Relaxed point defects in CdSiPAs (Cc)

Each is one defect in a periodic cell, named by the atoms that it adds and removes. Nearby atoms may have rearranged, and its site needn't be the most stable one. Unless it was free, the lattice is the bulk crystal's, which may come from another functional.

One Si vacancy (As12Cd12P12Si11, charge -4), loosely relaxed in r2SCAN:
47
Lattice="4.0705 -8.2124 -5.3164 4.1453 -8.2124 5.3728 -8.2157 -8.2124 -0.0565" pbc="T T T"
As 1.614 -9.523 -4.102
As -2.251 -13.455 -3.969
Cd -1.929 -11.02 -2.774
Cd 2.069 -7.326 -2.754
Si -2.082 -15.421 -2.694
Si 2.089 -11.264 -2.683
Cd -2.018 -19.411 -2.639
Cd 2.283 -15.336 -2.627
P -3.931 -15.641 -1.402
As -0.126 -15.279 -1.362
P 0.221 -11.517 -1.357
As -4.274 -11.103 -1.421
P 0.133 -3.26 -1.376
P 0.182 -19.729 -1.342
P 4.381 -15.76 -1.282
P -3.966 -7.338 -1.286
As -0.21 -7.023 -1.346
As 3.951 -11.203 -1.201
Cd -4.042 -13.403 -0.136
Cd -4.05 -5.021 -0.12
Si -0.038 -21.526 0.015
Cd 4.162 -13.591 -0.018
Si -0.017 -13.325 -0.017
Cd 0.052 -9.307 0.012
Si -4.169 -9.19 -0.019
Si 4.069 -9.207 0.045
Si -0.046 -5.069 -0.026
Cd 0.22 -17.523 0.116
Cd -0.098 -1.109 0.137
P 2.431 -17.111 1.249
P -1.891 -13.21 1.233
As -2.185 -17.626 1.31
P -6.007 -9.029 1.267
As 1.933 -5.211 1.284
P -1.849 -4.93 1.309
As 1.879 -13.484 1.407
P 6.347 -13.2 1.386
As -2.25 -9.455 1.36
P 2.256 -8.981 1.351
Si -2.096 -19.566 2.641
Si 1.955 -15.503 2.668
Cd -1.97 -15.347 2.685
Si -1.997 -11.434 2.676
Si 1.964 -7.114 2.685
Cd 1.928 -11.177 2.787
As -4.263 -15.254 3.985
As -0.287 -10.911 4.144

One Si vacancy (As12Cd12P12Si11, charge -3, atomic moments summing to 0.5 μB), loosely relaxed in r2SCAN:
47
Lattice="4.0705 -8.2124 -5.3164 4.1453 -8.2124 5.3728 -8.2157 -8.2124 -0.0565" pbc="T T T"
As 1.624 -9.516 -4.086
P -1.943 -17.239 -4.039
As -2.269 -13.431 -3.968
Si -2.082 -15.414 -2.695
Cd 2.185 -15.323 -2.688
Si 2.098 -11.254 -2.663
Cd -1.94 -11.016 -2.735
Cd 2.09 -7.318 -2.738
Cd -2.006 -19.415 -2.643
P 4.309 -15.825 -1.395
P -3.921 -15.638 -1.391
P 0.223 -11.517 -1.357
As -4.285 -11.112 -1.405
As -0.209 -7.022 -1.361
P 0.148 -3.26 -1.362
P 0.195 -19.711 -1.344
As -0.145 -15.28 -1.341
P -3.982 -7.301 -1.265
As 3.97 -11.252 -1.197
Cd -4.034 -13.402 -0.088
Si -0.043 -21.522 -0.007
Cd 4.147 -13.675 0.03
Si -0.018 -13.316 -0.013
Cd 0.059 -9.302 -0.02
Si -4.197 -9.176 -0.029
Si 4.106 -9.236 0.026
Si -0.041 -5.08 -0.035
Cd -4.05 -4.987 -0.038
Cd 0.206 -17.522 0.133
Cd -0.093 -1.112 0.149
As -2.181 -17.626 1.326
P 2.407 -17.116 1.28
P -1.868 -13.177 1.271
As -2.254 -9.422 1.308
P 2.273 -9.027 1.306
As 1.913 -5.244 1.315
P -1.84 -4.899 1.308
As 1.872 -13.498 1.412
P 6.344 -13.212 1.368
Si -2.095 -19.576 2.636
Si 1.998 -7.196 2.644
Si 1.939 -15.502 2.689
Cd -1.972 -15.341 2.689
Si -2.005 -11.35 2.659
Cd 1.998 -11.192 2.751
As -4.267 -15.268 3.984
As -0.215 -10.816 4.104

One interstitial P atom (As12Cd12P13Si12, charge +1), relaxed in r2SCAN:
49
Lattice="4.0705 -8.2124 -5.3164 4.1453 -8.2124 5.3728 -8.2157 -8.2124 -0.0565" pbc="T T T"
P 2.061 -13.125 -4.071
As -2.301 -13.426 -3.975
As 1.836 -9.352 -3.982
Si -2.074 -15.38 -2.723
Cd 2.093 -15.299 -2.7
Si 1.986 -11.315 -2.715
Cd -2.016 -11.231 -2.576
Cd 2.043 -7.067 -2.64
Cd -1.935 -19.043 -2.491
P -3.946 -15.766 -1.502
P 4.266 -15.63 -1.369
P -3.926 -7.349 -1.413
P 0.075 -3.237 -1.371
P 0.212 -19.683 -1.286
As -0.156 -15.248 -1.321
P 0.213 -11.491 -1.341
As 3.926 -11.211 -1.344
As -4.452 -11.128 -1.29
As -0.206 -7.039 -1.312
Si -4.167 -9.102 -0.057
Cd -4.172 -5.166 -0.074
Si -0.226 -5.052 -0.085
Si -0.057 -21.495 0.005
Si 4.06 -17.413 0.019
Cd 4.245 -13.474 -0.037
Si 0.133 -13.299 -0.015
Cd 0.028 -9.318 0.006
Si 4.044 -9.287 -0.009
Cd 0.012 -1.051 -0.022
Cd 0.099 -17.489 0.052
Cd -3.409 -14.009 0.062
P -4.898 -12.208 0.769
P -6.004 -8.889 1.202
As -2.239 -17.619 1.3
As 2.039 -13.485 1.327
As -2.259 -9.383 1.306
P 2.235 -9.017 1.262
P 2.251 -17.264 1.384
P -1.546 -13.156 1.414
P 6.336 -13.144 1.356
As 1.413 -5.124 1.598
Si -2.192 -19.549 2.618
Si -2.09 -11.305 2.627
Cd 2.075 -11.18 2.628
Si 2.028 -7.225 2.615
Cd -1.968 -15.371 2.684
Si 2.061 -15.409 2.656
As -4.269 -15.201 3.937
As -0.169 -11.118 3.984

One interstitial P atom (As12Cd12P13Si12, charge +3), loosely relaxed in r2SCAN:
49
Lattice="4.0705 -8.2124 -5.3164 4.1453 -8.2124 5.3728 -8.2157 -8.2124 -0.0565" pbc="T T T"
As -2.238 -13.797 -4.237
As 1.793 -9.342 -3.941
Cd -2.001 -19.47 -2.699
Si -2.107 -15.565 -2.726
Cd 2.184 -15.26 -2.681
Si 2.087 -11.288 -2.66
Cd 2.096 -7.025 -2.694
Cd -1.535 -12.198 -2.412
As -4.236 -10.919 -1.507
P 0.185 -19.665 -1.413
P -3.941 -15.584 -1.442
As -0.131 -15.135 -1.415
P -3.972 -7.274 -1.353
P 4.291 -15.564 -1.298
As 3.981 -11.097 -1.296
As -0.124 -6.975 -1.297
P 0.201 -3.202 -1.325
P 0.389 -11.435 -1.17
Cd -0.147 -17.417 -0.229
Si -0.082 -21.445 -0.06
Cd -4.003 -13.413 -0.093
Si 4.086 -17.431 -0.028
Cd 4.195 -13.374 0.025
Cd 0.055 -9.204 0.05
Si 4.043 -9.137 -0.007
Si -4.105 -9.046 -0.002
Cd -3.942 -5.089 -0.022
Si -0.001 -5.024 -0.013
Cd 0.006 -1.02 0.019
Si 0.054 -13.281 0.093
P -1.853 -13.07 1.244
P -5.967 -9.133 1.245
As -2.267 -17.483 1.337
P 6.365 -13.064 1.35
As -2.202 -9.318 1.336
P 2.252 -8.995 1.325
As 1.932 -5.263 1.311
P -1.806 -4.877 1.31
P 2.237 -17.061 1.432
As 1.966 -13.461 1.415
P 1.01 -18.736 1.795
Si -2.132 -19.46 2.594
Si -2.074 -11.273 2.602
Cd -1.982 -15.196 2.653
Cd 2.181 -11.133 2.7
Si 2.059 -7.193 2.67
Si 2.044 -15.281 2.844
As -4.247 -15.199 3.976
As -0.153 -11.123 3.967

One interstitial P atom (As12Cd12P13Si12, charge -1), loosely relaxed in r2SCAN:
49
Lattice="4.0705 -8.2124 -5.3164 4.1453 -8.2124 5.3728 -8.2157 -8.2124 -0.0565" pbc="T T T"
As -2.217 -13.464 -4.079
As 1.872 -9.518 -4.011
Si 2.045 -11.617 -2.897
Cd -1.919 -19.332 -2.836
Si -2.055 -15.401 -2.759
Cd 2.144 -15.382 -2.782
Cd 2.158 -7.136 -2.778
Cd -1.989 -11.251 -2.704
P 4.009 -11.822 -1.902
P -3.888 -15.584 -1.47
P 0.204 -11.624 -1.474
P -3.888 -7.481 -1.461
As -0.119 -7.105 -1.469
P 0.2 -19.686 -1.435
As -0.127 -15.284 -1.416
As -4.276 -11.163 -1.407
P 0.197 -3.291 -1.415
P 4.197 -15.631 -1.253
Cd -4.135 -5.252 -0.275
As 3.009 -10.732 -0.206
Cd 0.079 -17.521 -0.067
Cd -4.017 -13.434 -0.121
Si -0.031 -13.361 -0.065
Cd 0.299 -9.357 -0.124
Si -4.1 -9.224 -0.095
Si -0.028 -5.153 -0.142
Cd 0.037 -1.114 -0.051
Si -0.014 -21.442 -0.022
Si 4.105 -17.512 -0.031
Cd 4.127 -13.494 0.11
Si 4.138 -8.869 0.275
P -1.96 -5.125 0.988
P 2.265 -17.348 1.247
P -1.874 -13.165 1.231
As -2.119 -9.434 1.182
P -5.947 -8.972 1.166
As 1.906 -5.203 1.242
P 6.361 -13.08 1.298
As -2.1 -17.474 1.41
As 1.83 -13.551 1.406
P 2.249 -8.673 1.523
Si -2.043 -11.326 2.548
Cd 2.265 -11.073 2.546
Si -2.056 -19.495 2.607
Si 2.057 -15.539 2.587
Cd -1.978 -15.216 2.744
Si 1.946 -6.966 2.816
As -0.077 -11.171 3.849
As -4.292 -15.17 4.042

One interstitial P atom (As12Cd12P13Si12, charge -3), loosely relaxed in r2SCAN:
49
Lattice="4.0705 -8.2124 -5.3164 4.1453 -8.2124 5.3728 -8.2157 -8.2124 -0.0565" pbc="T T T"
As -2.212 -13.505 -4.07
P 2.181 -13.661 -3.465
As 1.341 -9.062 -3.159
Cd -2.06 -19.466 -2.668
Si -2.149 -15.424 -2.723
Si 2.012 -11.507 -2.707
Cd -1.921 -11.223 -2.684
Cd 2.095 -6.654 -2.667
Cd 2.156 -15.848 -2.337
P 0.462 -3.375 -1.655
P 0.242 -19.766 -1.492
P -3.983 -15.527 -1.418
As -0.269 -15.288 -1.371
As -4.225 -11.11 -1.43
P 0.197 -11.539 -1.307
As 3.898 -11.138 -1.261
P -3.927 -7.388 -1.343
As -0.249 -6.789 -1.317
P 4.395 -15.72 -1.146
Cd 0.148 -9.17 -0.254
Cd 0.129 -17.594 -0.151
Cd 0.3 -1.219 -0.217
Si 0.06 -21.533 -0.132
Si -0.09 -13.382 -0.051
Cd -4.2 -13.356 0.009
Cd 4.123 -13.44 0.048
Si -4.107 -9.211 -0.028
Si 4.037 -9.132 -0.038
Cd -3.825 -5.268 0.178
Si -0.488 -4.833 0.173
Si 4.22 -17.48 0.286
P -1.567 -2.76 0.504
As -2.142 -17.457 1.132
P 6.461 -12.956 1.135
As -2.104 -9.516 1.235
P 2.191 -17.276 1.275
P -1.915 -13.211 1.252
P -5.936 -9.058 1.282
P 2.229 -8.992 1.295
As 1.699 -5.264 1.337
As 1.811 -13.538 1.362
Si -1.916 -19.365 2.424
Si -1.948 -11.412 2.601
Si 2.035 -15.477 2.672
Cd -1.942 -15.332 2.655
Cd 2.305 -11.196 2.668
Si 2.004 -7.191 2.675
As -4.248 -15.301 3.956
As 0.003 -11.221 4.075

One interstitial P atom (As12Cd12P13Si12, charge +2, atomic moments summing to 0.5 μB), loosely relaxed in r2SCAN:
49
Lattice="4.0705 -8.2124 -5.3164 4.1453 -8.2124 5.3728 -8.2157 -8.2124 -0.0565" pbc="T T T"
P 2.104 -13.114 -4.056
As -2.306 -13.45 -3.963
As 1.831 -9.342 -3.987
Si -2.085 -15.417 -2.725
Cd 2.091 -15.294 -2.702
Si 1.967 -11.297 -2.714
Cd -1.98 -11.212 -2.629
Cd 2.013 -7.061 -2.649
Cd -2.025 -19.138 -2.471
P -3.974 -15.784 -1.521
P 4.27 -15.611 -1.381
P -3.93 -7.349 -1.391
P 0.066 -3.221 -1.393
P 0.175 -19.691 -1.292
As -0.166 -15.25 -1.329
P 0.199 -11.475 -1.335
As 3.868 -11.221 -1.298
As -4.433 -11.113 -1.331
As -0.219 -7.043 -1.305
Si -0.219 -5.032 -0.115
Si -0.059 -21.493 0.02
Cd 0.094 -17.493 0.032
Si 4.061 -17.401 0.009
Cd -3.326 -14.035 0.002
Cd 4.213 -13.486 -0.001
Si 0.112 -13.296 -0.029
Cd 0.03 -9.313 0.024
Si 4.048 -9.279 0.004
Si -4.156 -9.108 -0.044
Cd -4.151 -5.173 -0.037
Cd 0.008 -1.064 -0.012
P -4.799 -12.149 0.748
P -6.003 -8.955 1.217
As -2.228 -17.612 1.296
As -2.254 -9.385 1.319
P 2.233 -8.979 1.279
P 2.242 -17.24 1.361
As 1.994 -13.469 1.35
P -1.56 -13.151 1.441
P 6.324 -13.147 1.354
As 1.556 -5.147 1.451
Si -2.201 -19.55 2.604
Cd 2.042 -11.153 2.638
Cd -1.96 -15.384 2.696
Si 2.048 -15.407 2.665
Si -2.109 -11.294 2.656
Si 2.068 -7.215 2.662
As -4.243 -15.203 3.965
As -0.183 -11.127 4.008

One interstitial As atom (As13Cd12P12Si12, charge +1), relaxed in r2SCAN:
49
Lattice="4.0705 -8.2124 -5.3164 4.1453 -8.2124 5.3728 -8.2157 -8.2124 -0.0565" pbc="T T T"
As -2.303 -13.421 -3.978
As 1.839 -9.355 -3.986
Si -2.067 -15.381 -2.742
Cd 2.101 -15.289 -2.702
Si 1.982 -11.32 -2.723
Cd 2.033 -7.059 -2.655
Cd -2 -11.224 -2.587
Cd -1.981 -18.967 -2.419
P -3.95 -15.803 -1.547
P -3.928 -7.341 -1.422
P 0.094 -3.244 -1.368
P 0.208 -19.684 -1.299
P 4.258 -15.656 -1.349
As -0.153 -15.248 -1.331
P 0.217 -11.491 -1.343
As 3.901 -11.226 -1.319
As -4.418 -11.111 -1.329
As -0.204 -7.039 -1.31
Si -4.157 -9.103 -0.078
Cd -4.179 -5.171 -0.08
Si -0.214 -5.057 -0.074
Si -0.056 -21.494 0.001
Cd 0.1 -17.486 0.047
Si 4.054 -17.434 0.026
Cd -3.391 -14.06 0.01
Cd 4.245 -13.5 -0.022
Si 0.142 -13.302 -0.02
Cd 0.032 -9.32 0.005
Si 4.034 -9.287 -0.006
Cd 0.017 -1.056 -0.023
As -4.853 -12.21 0.863
P -5.991 -8.891 1.189
P -2.02 -4.911 1.231
As -2.242 -17.609 1.294
As 2.038 -13.477 1.337
P 6.34 -13.133 1.349
As -2.256 -9.372 1.301
P 2.23 -9.004 1.267
P 2.248 -17.262 1.382
P -1.556 -13.146 1.38
As 1.338 -5.136 1.689
Si -2.175 -19.538 2.616
Si -2.089 -11.3 2.615
Cd 2.09 -11.17 2.638
Si 2.011 -7.228 2.639
Cd -1.971 -15.353 2.672
Si 2.062 -15.406 2.656
As -4.269 -15.206 3.94
As -0.17 -11.129 3.976

One interstitial As atom (As13Cd12P12Si12, charge +3), loosely relaxed in r2SCAN:
49
Lattice="4.0705 -8.2124 -5.3164 4.1453 -8.2124 5.3728 -8.2157 -8.2124 -0.0565" pbc="T T T"
As -2.243 -13.463 -4.019
As 1.846 -9.414 -3.95
Cd -1.957 -19.369 -2.702
Si -2.142 -15.397 -2.714
Si 2.063 -11.37 -2.684
Cd -2.064 -11.189 -2.715
Cd 2.19 -7.093 -2.711
Cd 1.824 -15.166 -2.304
P 0.173 -11.751 -1.524
P 0.196 -19.697 -1.365
P -3.938 -15.567 -1.379
P -3.954 -7.332 -1.429
As -0.152 -7.005 -1.367
P 0.179 -3.209 -1.383
P 4.31 -15.609 -1.29
As -4.289 -11.12 -1.341
As 3.968 -11.129 -1.336
As -0.381 -15.344 -1.137
Cd 0.223 -9.729 -0.204
Si -4.181 -9.112 -0.112
Si 0.018 -4.993 -0.07
Si -0.017 -21.5 -0.012
Cd -4.034 -13.401 -0.025
Cd 4.204 -13.366 0.013
Si 4.093 -9.182 -0.037
Cd -4.041 -5.22 -0.001
Cd 0.058 -1.096 0.05
Cd 0.042 -17.64 0.112
Si 4.078 -17.428 0.057
Si -0.041 -13.351 0.059
As -0.297 -7.557 1.225
P 2.246 -17.241 1.331
As 1.935 -13.493 1.339
P 6.364 -13.105 1.346
P -1.875 -13.048 1.305
As -2.19 -9.331 1.306
P -5.937 -8.996 1.261
P 2.273 -9.025 1.32
P -1.815 -4.974 1.273
As -2.271 -17.548 1.366
As 1.909 -5.255 1.362
Si -2.055 -19.501 2.64
Cd -2.001 -15.235 2.638
Si 2.014 -15.432 2.656
Si -1.985 -11.305 2.719
Cd 2.147 -11.223 2.668
Si 2.098 -7.196 2.716
As -4.217 -15.26 4.03
As -0.076 -11.147 4.051

One interstitial As atom (As13Cd12P12Si12, charge -1), loosely relaxed in r2SCAN:
49
Lattice="4.0705 -8.2124 -5.3164 4.1453 -8.2124 5.3728 -8.2157 -8.2124 -0.0565" pbc="T T T"
As -2.275 -13.418 -4.073
P 2.143 -13.161 -4.001
As 1.896 -9.414 -4.025
P -1.96 -16.87 -3.788
Cd -1.912 -19.252 -2.752
Cd -1.833 -11.103 -2.826
Si 1.997 -11.323 -2.681
Cd 2.097 -7.138 -2.685
Si -2.25 -15.166 -2.478
Cd 2.032 -15.215 -2.487
As -4.144 -11.906 -1.909
As 3.965 -11.175 -1.388
P -3.929 -7.392 -1.398
P 0.14 -3.393 -1.379
P 0.149 -19.706 -1.328
P 4.281 -15.706 -1.337
P 0.189 -11.471 -1.33
As -0.178 -7.064 -1.327
P -4.067 -15.623 -1.218
As -0.277 -15.175 -1.187
Cd 4.033 -13.48 -0.154
As -5.264 -10.75 -0.173
Si -0.091 -21.567 -0.058
Cd -4.05 -5.238 -0.064
Cd -0.019 -17.543 0.05
Si 4.078 -17.432 0.041
Cd 0.03 -9.301 0.026
Si 4.06 -9.302 0.044
Si -0.088 -5.139 0.02
Cd 0.211 -1.135 -0.023
Si -0.061 -13.236 0.065
Cd -4.144 -13.543 0.233
Si -4.137 -8.886 0.292
P 6.188 -13.319 1.128
P 2.227 -17.161 1.282
P -1.89 -13.071 1.344
P 2.223 -9.134 1.325
As -2.256 -17.716 1.399
As 1.888 -13.46 1.369
As -2.156 -9.257 1.49
As 1.757 -5.331 1.512
Si -2.091 -19.807 2.517
Cd -1.964 -15.34 2.636
Si 2.048 -15.396 2.692
Si -2.101 -11.27 2.699
Cd 2.104 -11.25 2.747
Si 2.009 -7.327 2.666
As -4.245 -15.311 3.936
As -0.175 -11.163 4.054

One interstitial As atom (As13Cd12P12Si12, charge -3), loosely relaxed in r2SCAN:
49
Lattice="4.0705 -8.2124 -5.3164 4.1453 -8.2124 5.3728 -8.2157 -8.2124 -0.0565" pbc="T T T"
As -2.183 -13.535 -3.977
As 1.799 -9.497 -4.029
Cd 2.641 -14.98 -2.969
Cd 2.022 -7.156 -2.92
Cd -2.146 -19.461 -2.71
Si -2.277 -15.584 -2.689
Cd -1.853 -11.213 -2.596
Si 1.657 -11.386 -2.512
As 0.491 -13.839 -2.105
P 0.127 -19.897 -1.455
P -4.174 -15.646 -1.478
As -0.132 -7.164 -1.479
P 0.323 -3.396 -1.544
As -4.225 -11.146 -1.413
P -3.94 -7.414 -1.375
P 4.416 -15.562 -1.296
As 3.776 -11.14 -1.342
As -0.831 -15.534 -0.921
P 0.067 -10.838 -0.924
Si 0.133 -5.198 -0.265
Cd 0.152 -17.757 -0.174
Cd -3.964 -13.463 -0.117
Si 0.035 -12.888 -0.056
Cd -0.048 -1.333 -0.094
Si 0.038 -21.618 -0.02
Si 4.06 -17.41 -0.011
Cd 4.12 -13.35 0.049
Si -4.219 -9.214 -0.024
Si 3.987 -9.217 -0.022
Cd -3.848 -5.264 0.071
Cd -0.227 -8.869 0.537
P -1.546 -4.614 0.968
As -2.199 -17.608 1.228
P -1.81 -13.093 1.232
P -6.121 -9.109 1.168
P 2.211 -17.272 1.262
P 6.396 -13.123 1.253
As 1.985 -5.31 1.276
As 1.877 -13.457 1.419
P 2.233 -9.018 1.399
As -2.592 -9.206 1.721
Si -1.972 -19.518 2.53
Si 2.007 -15.461 2.634
Cd -1.919 -15.315 2.563
Si -2.094 -11.325 2.618
Si 2.166 -7.192 2.694
Cd 2.14 -11.203 2.776
As -4.152 -15.357 4
As -0.198 -11.166 4.034

One interstitial As atom (As13Cd12P12Si12, charge +2, atomic moments summing to 0.5 μB), relaxed in r2SCAN:
49
Lattice="4.0705 -8.2124 -5.3164 4.1453 -8.2124 5.3728 -8.2157 -8.2124 -0.0565" pbc="T T T"
P -1.983 -17.205 -4.078
As -2.253 -13.439 -4.006
As 1.825 -9.352 -3.931
Cd -1.989 -19.379 -2.72
Si -2.121 -15.392 -2.731
Si 2.047 -11.324 -2.708
Cd -2.085 -11.15 -2.675
Cd 2.164 -7.103 -2.614
Cd 2.056 -14.995 -2.362
P 0.149 -11.71 -1.519
P 0.177 -19.721 -1.386
P -3.891 -15.57 -1.357
P -4 -7.326 -1.402
P 0.197 -3.222 -1.356
P 4.303 -15.574 -1.254
As -0.254 -15.328 -1.273
As -4.305 -11.136 -1.318
As 3.96 -11.136 -1.298
As -0.254 -6.97 -1.347
Si -4.283 -9.134 -0.111
Si -0.027 -21.505 -0.004
Cd 0.124 -17.605 -0.001
Cd -4.054 -13.409 0.005
Si -0.054 -13.376 -0.002
Cd 0.867 -9.972 -0.033
Si 4.244 -9.179 0.003
Cd -4.073 -5.161 -0.03
Si -0.019 -4.993 -0.028
Cd -0.021 -1.057 0.001
Si 4.072 -17.383 0.055
Cd 4.224 -13.372 0.073
As -0.574 -8.028 0.855
P -1.861 -4.87 1.249
As -2.1 -17.564 1.341
P 2.242 -17.234 1.333
As 1.895 -13.493 1.331
P -1.862 -13.072 1.271
P 6.374 -13.124 1.399
As 1.878 -5.258 1.352
As -2.573 -9.239 1.521
P 2.566 -9.031 1.47
Si 1.946 -15.428 2.647
Cd -2.027 -15.246 2.632
Si -2.039 -19.503 2.65
Si -2.036 -11.309 2.652
Cd 2.162 -11.266 2.732
Si 2.022 -7.167 2.693
As -4.268 -15.228 3.991
As -0.12 -11.092 4.005

One interstitial As atom (As13Cd12P12Si12, charge -2, atomic moments summing to 0.4 μB), relaxed in r2SCAN:
49
Lattice="4.0705 -8.2124 -5.3164 4.1453 -8.2124 5.3728 -8.2157 -8.2124 -0.0565" pbc="T T T"
As 1.851 -9.482 -4.077
As -2.224 -13.548 -3.958
Cd 1.953 -7.178 -2.868
Cd 2.511 -15.141 -2.788
Cd -2.06 -19.437 -2.711
Si -2.335 -15.609 -2.713
Si 1.844 -11.357 -2.615
Cd -1.883 -11.199 -2.617
As 0.366 -13.971 -1.999
P -4.218 -15.666 -1.474
P 0.292 -3.321 -1.476
P 0.161 -19.857 -1.436
As 3.858 -11.158 -1.354
As -4.235 -11.15 -1.411
P -3.957 -7.4 -1.398
As -0.178 -7.041 -1.425
P 4.429 -15.571 -1.273
P 0.166 -10.896 -1.097
As -0.972 -15.591 -0.884
Cd 0.193 -17.728 -0.15
Si 0.094 -5.089 -0.17
Cd -0.003 -1.179 -0.151
Cd -3.969 -13.474 -0.125
Si -4.206 -9.205 -0.052
Si 0.019 -21.592 -0.017
Si 4.066 -17.414 -0.002
Si 0.111 -12.856 -0.03
Si 3.986 -9.227 -0.018
Cd -3.962 -5.262 0.047
Cd 4.139 -13.362 0.056
Cd -0.13 -8.914 0.379
P -1.666 -4.792 1.095
As -2.208 -17.654 1.232
P -1.784 -13.09 1.199
P -6.101 -9.113 1.151
P 2.237 -17.229 1.285
P 6.385 -13.152 1.287
As 1.97 -5.287 1.29
As 1.918 -13.398 1.448
P 2.229 -9.022 1.395
As -2.464 -9.274 1.571
Cd -1.903 -15.33 2.496
Si -1.998 -19.546 2.56
Si 2.003 -15.412 2.648
Si -2.076 -11.342 2.606
Si 2.141 -7.187 2.676
Cd 2.139 -11.162 2.815
As -4.142 -15.28 3.929
As -0.198 -11.166 4.04

One interstitial Cd atom (As12Cd13P12Si12, charge +2), relaxed in r2SCAN:
49
Lattice="4.0705 -8.2124 -5.3164 4.1453 -8.2124 5.3728 -8.2157 -8.2124 -0.0565" pbc="T T T"
P -1.826 -17.256 -3.979
As -2.268 -13.479 -3.948
As 1.79 -9.321 -3.814
Si -2.079 -15.429 -2.679
Cd -1.981 -19.428 -2.649
Cd 2.098 -15.421 -2.591
Cd -1.996 -11.195 -2.639
Cd 2.183 -6.908 -2.574
Si 2.028 -11.346 -2.536
P -3.895 -15.61 -1.37
P 0.199 -19.719 -1.338
P 4.297 -15.609 -1.295
As -0.168 -15.269 -1.323
P 0.173 -11.535 -1.311
As -4.271 -11.149 -1.327
As 3.973 -11.144 -1.254
P -3.924 -7.389 -1.338
As -0.138 -7.074 -1.333
P 0.303 -3.363 -1.327
Cd -1.983 -2.96 -0.313
Si 0.002 -21.517 0.003
Cd 0.051 -17.539 0
Cd -4.018 -13.435 -0.018
Cd 4.207 -13.433 0.035
Si -0.039 -13.343 0.002
Cd 0.085 -9.332 -0.007
Si -4.121 -9.2 -0.02
Si 4.106 -9.182 0.032
Cd -4.113 -5.259 0.032
Si 0.093 -5.181 0.048
Si 3.977 -17.36 0.091
Cd 0.2 -1.03 0.076
As 1.908 -13.58 1.318
P -1.849 -13.172 1.308
P 6.379 -13.081 1.322
As -2.182 -9.406 1.308
P 2.267 -8.973 1.295
As -2.198 -17.545 1.351
P 2.178 -17.241 1.389
As 1.975 -5.303 1.436
P -1.793 -4.963 1.358
Cd 2.107 -11.236 2.304
Si -1.984 -19.485 2.605
Si -2.119 -11.351 2.587
Si 2.039 -15.435 2.733
Cd -1.947 -15.299 2.705
Si 2.075 -7.239 2.735
As -4.221 -15.266 4.027
As -0.247 -11.115 4.037

One interstitial Si atom (As12Cd12P12Si13, charge +4), relaxed in r2SCAN:
49
Lattice="4.0705 -8.2124 -5.3164 4.1453 -8.2124 5.3728 -8.2157 -8.2124 -0.0565" pbc="T T T"
As 1.835 -9.454 -4.02
P -1.787 -17.251 -3.94
As -2.326 -13.46 -3.889
Si -2.086 -15.422 -2.655
Cd -1.908 -19.409 -2.618
Cd 2.046 -15.5 -2.598
Cd -2.06 -11.175 -2.602
Cd 2.217 -6.911 -2.632
Si 2.032 -11.342 -2.517
P -3.918 -15.633 -1.384
As -0.094 -7.089 -1.386
P 0.301 -19.692 -1.314
P 4.261 -15.587 -1.327
As -0.163 -15.231 -1.322
P 0.159 -11.527 -1.34
As -4.373 -11.185 -1.303
As 3.993 -11.149 -1.278
P -3.907 -7.44 -1.345
P 0.19 -3.294 -1.192
Si -1.952 -3.059 -0.25
Si -0.013 -21.489 0.02
Cd 0.059 -17.506 0.001
Cd -4.029 -13.476 -0.019
Cd 4.163 -13.426 0.03
Si -0.018 -13.318 0.009
Cd 0.127 -9.327 -0.031
Si -4.115 -9.235 -0.011
Si 4.087 -9.194 0.025
Si 0.139 -5.217 0.029
Si 3.952 -17.331 0.065
Cd -4.228 -5.404 0.072
Cd 0.292 -0.927 0.066
P -1.814 -4.82 1.182
As -2.213 -17.516 1.328
P -1.844 -13.192 1.287
P 6.332 -13.057 1.305
As -2.138 -9.446 1.274
P 2.266 -8.984 1.321
P 2.183 -17.241 1.404
As 1.908 -13.545 1.359
As 1.983 -5.279 1.47
Cd 2.068 -11.208 2.368
Si -2.04 -19.446 2.571
Si -2.052 -11.387 2.568
Si 2.052 -15.427 2.732
Cd -1.935 -15.296 2.713
Si 2.06 -7.235 2.732
As -4.233 -15.214 4.008
As -0.147 -11.18 4.174

One interstitial Si atom (As12Cd12P12Si13, charge +3, atomic moments summing to 0.5 μB), loosely relaxed in r2SCAN:
49
Lattice="4.0705 -8.2124 -5.3164 4.1453 -8.2124 5.3728 -8.2157 -8.2124 -0.0565" pbc="T T T"
P -1.819 -17.247 -3.989
As -2.293 -13.465 -3.938
As 1.82 -9.416 -3.936
Cd -1.96 -19.406 -2.658
Si -2.079 -15.423 -2.679
Cd 2.061 -15.431 -2.58
Cd -2.021 -11.18 -2.644
Cd 2.213 -6.944 -2.594
Si 2.026 -11.343 -2.491
P -3.892 -15.621 -1.374
P -3.892 -7.426 -1.354
As -0.111 -7.104 -1.385
P 0.219 -19.703 -1.329
P 4.287 -15.576 -1.325
As -0.178 -15.245 -1.312
P 0.15 -11.527 -1.314
As -4.299 -11.171 -1.319
As 3.992 -11.147 -1.254
P 0.156 -3.311 -1.284
Si -1.964 -3.08 -0.144
Si -0.022 -21.497 0.013
Cd 0.046 -17.525 0.003
Si 3.989 -17.349 0.03
Cd -4.013 -13.453 -0.019
Si -0.037 -13.326 0.022
Cd 0.084 -9.328 0.004
Si -4.109 -9.223 -0.019
Si 4.103 -9.187 0.037
Cd -4.168 -5.332 0.023
Si 0.102 -5.203 -0.009
Cd 0.225 -0.971 0.037
Cd 4.192 -13.429 0.056
As 1.905 -13.545 1.346
P -1.853 -13.178 1.319
P 6.356 -13.08 1.347
As -2.172 -9.417 1.326
P 2.265 -8.974 1.302
P -1.799 -4.893 1.285
As -2.207 -17.545 1.36
P 2.202 -17.252 1.353
As 1.966 -5.268 1.416
Cd 2.113 -11.204 2.398
Si -2.016 -19.48 2.625
Si -2.095 -11.369 2.611
Si 2.058 -15.443 2.696
Cd -1.933 -15.305 2.718
Si 2.062 -7.216 2.702
As -4.239 -15.22 3.999
As -0.109 -11.151 4.06
